Relaxed structures: Fm-3m Co2MnGe(110) on Fm-3m Co2FeAl(110)

1 cell of Co2MnGe(110) on 1 of Co2FeAl(110), with [1-10] along [1-10]; the film is strained by −0.4% and −0.4% in the plane and +0.5% along its normal. The learned potential PET-MAD placed the film on the substrate, for up to three pairs of terminations. DFT then relaxed up to 6 Å on each side of the interface, with the rest of the substrate held and the rest of the film rigid, and the same atoms of each slab alone.

The interface (6 Al, 24 Co, 6 Fe, 6 Ge and 6 Mn atoms), relaxed in r2SCAN+rVV10:
48
Lattice="3.9907 0 0 0 5.6437 0 0 0 35.84" pbc="T T F"
Al 1.995 0 6.89
Co 0 1.411 6.89
Fe 1.995 2.822 6.89
Co 0 4.233 6.89
Fe 0 0 8.885
Co 1.995 1.411 8.885
Al 0 2.822 8.885
Co 1.995 4.233 8.885
Al 1.995 0 10.881
Co 0 1.411 10.881
Fe 1.995 2.822 10.881
Co 0 4.233 10.881
Fe 3.976 0 12.877
Co 1.981 1.414 12.876
Al 3.976 2.822 12.878
Co 1.981 4.23 12.876
Al 1.966 0.001 14.863
Co 3.96 1.413 14.876
Fe 1.964 2.822 14.884
Co 3.96 4.232 14.876
Fe 3.948 0.001 16.85
Co 1.952 1.39 16.867
Al 3.945 2.822 16.889
Co 1.952 4.254 16.867
Ge 1.948 0 18.894
Co 3.944 1.386 18.868
Mn 1.951 2.821 18.856
Co 3.944 4.257 18.868
Mn 3.932 0 20.891
Co 1.937 1.418 20.887
Ge 3.931 2.822 20.864
Co 1.937 4.225 20.887
Ge 1.925 0 22.889
Co 3.92 1.414 22.894
Mn 1.924 2.822 22.894
Co 3.92 4.229 22.894
Mn 3.913 0 24.9
Co 1.918 1.411 24.9
Ge 3.913 2.822 24.9
Co 1.918 4.233 24.9
Ge 1.918 0 26.915
Co 3.913 1.411 26.915
Mn 1.918 2.822 26.915
Co 3.913 4.233 26.915
Mn 3.913 0 28.929
Co 1.918 1.411 28.929
Ge 3.913 2.822 28.929
Co 1.918 4.233 28.929

The strained slab of Fm-3m Co2MnGe(110) alone (12 Co, 6 Ge and 6 Mn atoms), relaxed in r2SCAN+rVV10:
24
Lattice="3.9907 0 0 0 5.6437 0 0 0 24" pbc="T T F"
Ge 1.732 0.01 6.975
Co 3.727 1.364 7.003
Mn 1.732 2.832 6.956
Co 3.727 4.299 7.003
Mn 3.727 0.01 8.999
Co 1.732 1.425 8.997
Ge 3.727 2.832 8.965
Co 1.732 4.239 8.998
Ge 1.732 0.01 10.996
Co 3.727 1.424 10.998
Mn 1.732 2.832 11
Co 3.727 4.239 10.998
Mn 3.727 0.01 13.007
Co 1.732 1.421 13.007
Ge 3.727 2.832 13.007
Co 1.732 4.243 13.007
Ge 1.732 0.01 15.021
Co 3.727 1.421 15.021
Mn 1.732 2.832 15.021
Co 3.727 4.243 15.021
Mn 3.727 0.01 17.036
Co 1.732 1.421 17.036
Ge 3.727 2.832 17.036
Co 1.732 4.243 17.036
